Relaxed structures: Pbcn V2C(010) on P63/mmc AuSn(0001)

3 cells of V2C(010) on 4 of AuSn(0001), with [100] along [11-20]; the film is strained by +0.2% and −3.8% in the plane and +1.4% along its normal. The learned potential PET-MAD placed the film on the substrate, for up to three pairs of terminations. DFT then relaxed up to 6 Å on each side of the interface, with the rest of the substrate held and the rest of the film rigid, and the same atoms of each slab alone.

The interface (20 Au, 30 C, 20 Sn and 60 V atoms), relaxed in r2SCAN+rVV10:
130
Lattice="4.3343 0 0 0 15.0144 0 0 0 40.32" pbc="T T F"
Au 2.161 3.743 6.525
Au 4.328 7.496 6.525
Au 2.161 11.25 6.525
Au 4.328 15.003 6.525
Sn 2.163 1.244 7.696
Sn 4.33 4.998 7.696
Sn 2.163 8.751 7.696
Sn 4.33 12.505 7.696
Au 0.003 0.003 9.334
Au 2.17 3.757 9.334
Au 0.003 7.511 9.334
Au 2.17 11.264 9.334
Sn 0.002 2.504 10.693
Sn 2.169 6.258 10.693
Sn 0.002 10.011 10.693
Sn 2.169 13.765 10.693
Au 0 0 12.133
Au 2.167 3.754 12.133
Au 0 7.507 12.133
Au 2.167 11.261 12.133
Sn 2.167 1.251 13.529
Sn 0 5.005 13.529
Sn 2.167 8.758 13.529
Sn 0 12.512 13.529
Au 0.015 0.111 14.902
Au 2.168 11.282 14.878
Au 2.175 3.78 15.049
Au 4.269 7.417 15.009
Sn 0.009 9.957 16.113
Sn 2.205 13.763 16.105
Sn 0.008 2.619 16.264
Sn 2.081 6.314 16.335
Au 0.096 14.859 17.633
Au 2.186 11.224 17.666
Sn 2.101 8.626 18.485
Au 4.043 2.421 18.997
Sn 2.121 4.818 19.013
Sn 4.315 12.089 19.09
Sn 2.211 0.108 19.218
Au 4.177 6.964 19.269
V 2.046 2.592 20.831
V 4.222 9.316 20.824
C 0.992 10.909 20.829
V 2.105 12.53 20.804
V 4.274 14.321 20.791
C 0.976 0.967 20.888
V 4.229 4.368 20.852
C 1.013 5.955 20.879
V 2.122 7.543 20.955
V 4.12 1.851 22.129
V 4.151 11.843 22.143
V 2.171 0.018 22.165
C 0.964 3.442 22.218
V 2.17 5.026 22.196
V 4.167 6.833 22.223
C 0.97 8.463 22.23
V 2.146 10.059 22.164
C 1.001 13.439 22.189
C 3.152 0.94 23.676
V 2.003 2.569 23.735
V 4.284 4.31 23.744
C 3.144 5.942 23.716
V 4.282 9.317 23.741
C 3.157 10.95 23.683
V 2.019 12.577 23.717
V 4.296 14.32 23.719
V 2.009 7.579 23.756
V 2.019 0.063 25.072
V 4.281 1.803 25.071
C 3.147 3.432 25.128
V 2.014 5.064 25.09
V 4.274 6.815 25.097
C 3.147 8.452 25.135
V 2.02 10.09 25.08
V 4.285 11.82 25.071
C 3.155 13.451 25.116
C 0.982 0.937 26.601
V 2.122 2.554 26.64
V 4.176 4.325 26.642
C 0.982 5.942 26.601
V 2.122 7.559 26.64
V 4.176 9.33 26.642
C 0.982 10.947 26.601
V 2.122 12.564 26.64
V 4.176 14.335 26.642
V 2.124 0.05 27.994
V 4.176 1.822 27.991
C 0.982 3.44 28.034
V 2.124 5.055 27.994
V 4.176 6.827 27.991
C 0.982 8.445 28.034
V 2.124 10.06 27.994
V 4.176 11.832 27.991
C 0.982 13.45 28.034
C 3.15 0.936 29.494
V 2.019 2.558 29.539
V 4.279 4.32 29.537
C 3.15 5.941 29.494
V 2.019 7.563 29.539
V 4.279 9.325 29.537
C 3.15 10.946 29.494
V 2.019 12.568 29.539
V 4.279 14.329 29.537
V 2.011 0.05 30.886
V 4.288 1.822 30.884
C 3.151 3.438 30.922
V 2.011 5.055 30.886
V 4.288 6.827 30.884
C 3.151 8.443 30.922
V 2.011 10.06 30.886
V 4.288 11.832 30.884
C 3.151 13.448 30.922
C 0.983 0.935 32.389
C 0.983 5.939 32.389
C 0.983 10.944 32.389
V 2.168 2.535 32.459
V 4.133 4.34 32.46
V 2.168 7.54 32.459
V 4.133 9.344 32.46
V 2.168 12.544 32.459
V 4.133 14.349 32.46
V 2.075 0.005 33.722
V 4.224 1.865 33.717
V 2.075 5.01 33.722
V 4.224 6.87 33.717
V 2.075 10.014 33.722
V 4.224 11.874 33.717
C 0.985 3.437 33.827
C 0.985 8.442 33.827
C 0.985 13.447 33.827

The strained slab of Pbcn V2C(010) alone (30 C and 60 V atoms), relaxed in r2SCAN+rVV10:
90
Lattice="4.3343 0 0 0 15.0144 0 0 0 26.88" pbc="T T F"
V 3.889 0.337 7.005
C 0.637 1.916 6.972
V 1.718 3.495 7.005
V 3.889 5.342 7.005
C 0.636 6.921 6.972
V 1.718 8.5 7.004
V 3.889 10.347 7.005
C 0.636 11.926 6.972
V 1.718 13.505 7.005
V 1.817 1.005 8.278
V 3.79 2.827 8.278
C 0.636 4.419 8.331
V 1.817 6.01 8.278
V 3.79 7.832 8.278
C 0.636 9.423 8.331
V 1.817 11.015 8.278
V 3.79 12.837 8.278
C 0.636 14.428 8.331
C 2.804 1.916 9.817
V 1.676 3.552 9.85
C 2.804 6.921 9.817
C 2.804 11.926 9.817
V 1.676 13.562 9.85
V 3.932 0.28 9.851
V 3.932 5.285 9.85
V 1.676 8.557 9.85
V 3.932 10.29 9.85
V 1.675 1.048 11.201
V 3.932 2.784 11.201
V 1.675 6.053 11.201
V 3.932 7.789 11.201
V 1.675 11.058 11.201
V 3.932 12.794 11.201
C 2.804 4.418 11.252
C 2.804 9.423 11.252
C 2.804 14.428 11.252
C 0.636 1.916 12.723
C 0.636 6.921 12.723
C 0.636 11.925 12.723
V 3.831 0.299 12.764
V 1.776 3.533 12.762
V 3.831 5.304 12.764
V 1.776 8.538 12.762
V 3.831 10.309 12.764
V 1.776 13.543 12.762
V 1.779 1.029 14.116
V 3.831 2.801 14.113
V 1.779 6.033 14.116
V 3.831 7.806 14.113
V 1.779 11.038 14.116
V 3.831 12.811 14.113
C 0.636 4.419 14.156
C 0.636 9.423 14.156
C 0.636 14.428 14.156
C 2.805 1.915 15.616
C 2.805 6.92 15.616
C 2.805 11.924 15.616
V 3.934 0.293 15.659
V 1.673 3.537 15.661
V 3.934 5.298 15.659
V 1.673 8.541 15.661
V 3.934 10.303 15.659
V 1.673 13.546 15.661
V 1.666 1.029 17.008
V 3.943 2.801 17.006
C 2.805 4.417 17.044
V 1.666 6.034 17.008
V 3.943 7.806 17.006
C 2.805 9.422 17.044
V 1.666 11.038 17.008
V 3.943 12.81 17.006
C 2.805 14.427 17.044
C 0.637 1.913 18.512
C 0.637 6.918 18.512
C 0.637 11.923 18.512
V 3.788 0.313 18.582
V 1.823 3.513 18.581
V 3.788 5.318 18.582
V 1.823 8.518 18.581
V 3.788 10.323 18.582
V 1.823 13.523 18.581
V 1.729 0.983 19.844
V 3.878 2.844 19.84
V 1.729 5.988 19.844
V 3.878 7.848 19.84
V 1.729 10.993 19.844
V 3.878 12.853 19.84
C 0.639 4.415 19.949
C 0.639 9.42 19.949
C 0.639 14.425 19.949

The interface (20 Au, 30 C, 20 Sn and 60 V atoms), relaxed in r2SCAN+rVV10:
130
Lattice="4.3343 0 0 0 15.0144 0 0 0 40.32" pbc="T T F"
Sn 2.16 1.251 6.741
Sn 4.328 5.005 6.741
Sn 2.16 8.759 6.741
Sn 4.328 12.512 6.741
Au 4.328 0 7.927
Au 2.161 3.754 7.927
Au 4.328 7.508 7.927
Au 2.161 11.261 7.927
Sn 4.331 2.502 9.375
Sn 2.164 6.256 9.375
Sn 4.331 10.009 9.375
Sn 2.164 13.763 9.375
Au 4.332 0 10.805
Au 2.165 3.753 10.805
Au 4.332 7.507 10.805
Au 2.165 11.26 10.805
Sn 2.167 1.251 12.213
Sn 0 5.005 12.213
Sn 2.167 8.758 12.213
Sn 0 12.512 12.213
Au 0 0 13.61
Au 2.167 3.754 13.61
Au 0 7.507 13.61
Au 2.167 11.261 13.61
Sn 2.147 13.817 14.793
Sn 4.298 2.53 14.853
Sn 4.293 10.039 14.979
Sn 1.904 5.929 15.322
Au 4.011 7.455 16.298
Au 2.154 11.362 16.374
Au 1.689 3.42 16.895
Sn 3.778 0.845 17.164
Au 1.522 13.919 17.412
Sn 1.803 8.799 17.524
Sn 1.78 5.575 18.718
Au 3.813 3.183 18.867
Sn 3.823 12.852 18.874
Au 1.79 1.099 19.054
Au 3.796 7.694 19.055
Au 1.838 10.976 19.087
V 3.883 0.286 20.612
V 1.757 3.517 20.634
V 1.724 8.533 20.626
V 3.907 10.264 20.646
V 1.723 13.556 20.602
C 0.619 1.908 20.689
V 3.875 5.294 20.665
C 0.665 6.906 20.688
C 0.634 11.91 20.714
V 1.839 0.992 21.965
V 3.807 2.806 21.972
C 0.648 4.402 22.012
V 1.821 5.999 21.978
V 3.787 7.823 21.96
C 0.652 9.409 22.026
V 1.849 10.993 21.959
V 3.788 12.852 21.97
C 0.645 14.424 22.003
V 3.949 0.281 23.528
C 2.811 1.908 23.494
V 1.671 3.539 23.532
V 3.95 5.284 23.532
C 2.813 6.914 23.493
V 1.679 8.546 23.537
V 3.954 10.286 23.538
C 2.815 11.92 23.487
V 1.673 13.55 23.527
V 1.676 1.037 24.877
V 3.944 2.78 24.88
C 2.812 4.412 24.922
V 1.679 6.044 24.877
V 3.945 7.782 24.88
C 2.814 9.418 24.926
V 1.682 11.053 24.877
V 3.946 12.79 24.876
C 2.813 14.421 24.92
V 3.839 0.292 26.44
C 0.645 1.909 26.399
V 1.785 3.526 26.438
V 3.839 5.297 26.44
C 0.645 6.914 26.399
V 1.785 8.531 26.438
V 3.839 10.302 26.44
C 0.645 11.918 26.399
V 1.785 13.536 26.438
V 1.788 1.022 27.791
V 3.84 2.794 27.789
C 0.645 4.412 27.832
V 1.788 6.026 27.791
V 3.84 7.799 27.789
C 0.645 9.416 27.832
V 1.788 11.031 27.791
V 3.84 12.804 27.789
C 0.645 14.421 27.832
V 3.943 0.286 29.334
C 2.814 1.908 29.292
V 1.682 3.53 29.337
V 3.943 5.291 29.334
C 2.814 6.913 29.292
V 1.682 8.534 29.337
V 3.943 10.296 29.334
C 2.814 11.917 29.292
V 1.682 13.539 29.337
V 1.674 1.022 30.683
V 3.952 2.794 30.682
C 2.814 4.41 30.719
V 1.674 6.027 30.683
V 3.952 7.799 30.682
C 2.814 9.415 30.719
V 1.674 11.031 30.683
V 3.952 12.803 30.682
C 2.814 14.419 30.719
C 0.646 1.906 32.187
C 0.646 6.911 32.187
C 0.646 11.916 32.187
V 3.796 0.306 32.257
V 1.831 3.506 32.256
V 3.796 5.311 32.257
V 1.831 8.511 32.256
V 3.796 10.316 32.257
V 1.831 13.516 32.256
V 1.738 0.976 33.519
V 3.887 2.837 33.515
V 1.738 5.981 33.519
V 3.887 7.841 33.515
V 1.738 10.986 33.519
V 3.887 12.846 33.515
C 0.648 4.409 33.625
C 0.648 9.413 33.625
C 0.648 14.418 33.625

The interface (20 Au, 30 C, 20 Sn and 60 V atoms), relaxed in r2SCAN+rVV10:
130
Lattice="4.3343 0 0 0 15.0144 0 0 0 40.32" pbc="T T F"
Sn 2.16 1.251 6.784
Sn 4.328 5.005 6.784
Sn 2.16 8.759 6.784
Sn 4.328 12.512 6.784
Au 4.328 0 7.97
Au 2.161 3.754 7.97
Au 4.328 7.508 7.97
Au 2.161 11.261 7.97
Sn 4.331 2.502 9.418
Sn 2.164 6.256 9.418
Sn 4.331 10.009 9.418
Sn 2.164 13.763 9.418
Au 4.332 0 10.848
Au 2.165 3.753 10.848
Au 4.332 7.507 10.848
Au 2.165 11.26 10.848
Sn 2.167 1.251 12.256
Sn 0 5.005 12.256
Sn 2.167 8.758 12.256
Sn 0 12.512 12.256
Au 0 0 13.653
Au 2.167 3.754 13.653
Au 0 7.507 13.653
Au 2.167 11.261 13.653
Sn 0.001 10.087 14.78
Sn 2.121 13.695 14.931
Sn 4.288 2.36 15.023
Sn 2.303 6.211 15.002
Au 0.645 7.871 16.429
Au 2.068 3.228 16.506
Au 4.211 14.61 16.581
Au 1.585 12.129 17.123
Sn 4.037 5.302 17.341
Au 3.857 10.319 17.39
Sn 1.975 0.718 17.967
Sn 1.736 9.33 18.703
Au 3.838 2.566 18.806
Sn 3.709 12.815 18.785
Au 1.867 4.562 18.948
Au 3.662 7.449 18.958
V 4.109 0.234 20.315
V 4.012 10.215 20.437
V 1.61 11.812 20.369
C 0.729 13.56 20.384
V 1.622 1.818 20.505
C 0.642 3.507 20.492
V 4.015 5.193 20.506
V 1.59 6.811 20.536
C 0.655 8.508 20.504
C 2.883 0.967 21.785
C 2.816 11.044 21.817
V 3.94 2.626 21.934
V 1.746 4.366 21.934
C 2.819 6.01 21.89
V 3.893 7.66 21.921
V 1.706 9.413 21.942
V 3.958 12.662 21.889
V 1.745 14.371 21.875
V 3.998 0.131 23.227
V 1.693 11.908 23.239
V 1.73 1.838 23.259
C 2.841 3.497 23.338
V 3.968 5.147 23.282
V 1.69 6.893 23.288
C 2.82 8.537 23.338
V 3.962 10.173 23.253
C 2.853 13.523 23.301
C 0.679 0.997 24.776
V 3.881 2.624 24.819
V 1.806 4.387 24.825
C 0.666 6.016 24.794
V 3.863 7.649 24.824
V 1.797 9.409 24.828
C 0.666 11.031 24.779
V 3.868 12.652 24.818
V 1.818 14.388 24.817
V 3.865 0.126 26.171
V 1.81 1.897 26.168
C 0.672 3.513 26.209
V 3.865 5.131 26.171
V 1.81 6.902 26.168
C 0.672 8.518 26.209
V 3.865 10.136 26.171
V 1.81 11.907 26.168
C 0.672 13.522 26.209
C 2.838 1.011 27.687
V 3.978 2.628 27.726
V 1.698 4.399 27.728
C 2.838 6.016 27.687
V 3.978 7.633 27.726
V 1.698 9.404 27.728
C 2.838 11.021 27.687
V 3.978 12.638 27.726
V 1.698 14.409 27.728
V 3.964 0.128 29.075
V 1.713 1.892 29.074
C 2.838 3.512 29.118
V 3.964 5.133 29.075
V 1.713 6.897 29.074
C 2.838 8.517 29.118
V 3.964 10.138 29.075
V 1.713 11.901 29.074
C 2.838 13.522 29.118
C 0.671 1.008 30.564
V 3.889 2.631 30.613
V 1.787 4.393 30.613
C 0.671 6.013 30.564
V 3.889 7.636 30.613
V 1.787 9.398 30.613
C 0.671 11.018 30.564
V 3.889 12.64 30.613
V 1.787 14.403 30.613
V 3.887 0.139 32.009
V 1.79 1.878 32.004
C 0.671 3.511 32.049
V 3.887 5.144 32.009
V 1.79 6.883 32.004
C 0.671 8.515 32.049
V 3.887 10.149 32.009
V 1.79 11.888 32.004
C 0.671 13.52 32.049
V 3.765 2.652 33.352
V 1.912 4.37 33.353
V 3.765 7.657 33.352
V 1.912 9.374 33.353
V 3.765 12.662 33.352
V 1.912 14.379 33.353
C 2.838 1.009 33.543
C 2.838 6.014 33.543
C 2.838 11.019 33.543

The strained slab of Pbcn V2C(010) alone (30 C and 60 V atoms), relaxed in r2SCAN+rVV10:
90
Lattice="4.3343 0 0 0 15.0144 0 0 0 26.88" pbc="T T F"
C 0.677 3.505 6.875
C 0.677 8.51 6.875
C 0.677 13.514 6.875
V 4.067 0.117 7.028
V 1.617 1.886 7.028
V 4.067 5.122 7.028
V 1.618 6.891 7.028
V 4.067 10.126 7.028
V 1.617 11.895 7.028
C 2.843 1.002 8.319
C 2.843 6.007 8.319
C 2.843 11.012 8.319
V 3.969 2.63 8.403
V 1.718 4.378 8.404
V 3.969 7.635 8.403
V 1.718 9.383 8.404
V 3.969 12.64 8.403
V 1.718 14.387 8.404
V 3.965 0.142 9.76
V 1.723 1.863 9.76
C 2.844 3.505 9.816
V 3.965 5.147 9.76
V 1.723 6.867 9.76
C 2.844 8.509 9.816
V 3.965 10.152 9.76
V 1.723 11.872 9.76
C 2.844 13.514 9.816
C 0.677 1.002 11.278
V 3.878 2.628 11.312
V 1.81 4.382 11.312
C 0.677 6.007 11.278
V 3.878 7.633 11.312
V 1.81 9.387 11.312
C 0.677 11.012 11.278
V 3.878 12.638 11.312
V 1.81 14.391 11.312
V 3.872 0.117 12.663
V 1.817 1.888 12.66
C 0.678 3.504 12.702
V 3.872 5.122 12.663
V 1.817 6.893 12.66
C 0.678 8.509 12.702
V 3.872 10.127 12.663
V 1.817 11.898 12.66
C 0.678 13.513 12.702
C 2.844 1.002 14.179
V 3.984 2.619 14.218
V 1.704 4.39 14.22
C 2.844 6.007 14.179
V 3.984 7.624 14.218
V 1.704 9.395 14.22
C 2.844 11.012 14.179
V 3.984 12.629 14.218
V 1.704 14.4 14.22
V 3.971 0.119 15.567
V 1.719 1.883 15.566
C 2.845 3.503 15.611
V 3.971 5.124 15.567
V 1.719 6.888 15.566
C 2.845 8.508 15.611
V 3.971 10.129 15.567
V 1.719 11.893 15.566
C 2.845 13.513 15.611
C 0.677 0.999 17.057
V 3.895 2.622 17.105
V 1.794 4.384 17.105
C 0.677 6.004 17.057
V 3.895 7.627 17.105
V 1.794 9.389 17.105
C 0.677 11.009 17.057
V 3.895 12.631 17.105
V 1.794 14.394 17.105
V 3.893 0.13 18.501
V 1.796 1.869 18.497
C 0.678 3.502 18.541
V 3.893 5.135 18.501
V 1.796 6.874 18.497
C 0.678 8.507 18.541
V 3.893 10.14 18.501
V 1.796 11.879 18.497
C 0.678 13.511 18.541
V 3.772 2.643 19.845
V 1.919 4.361 19.845
V 3.772 7.648 19.845
V 1.919 9.366 19.845
V 3.772 12.653 19.845
V 1.919 14.37 19.845
C 2.844 1 20.035
C 2.844 6.005 20.035
C 2.844 11.01 20.035
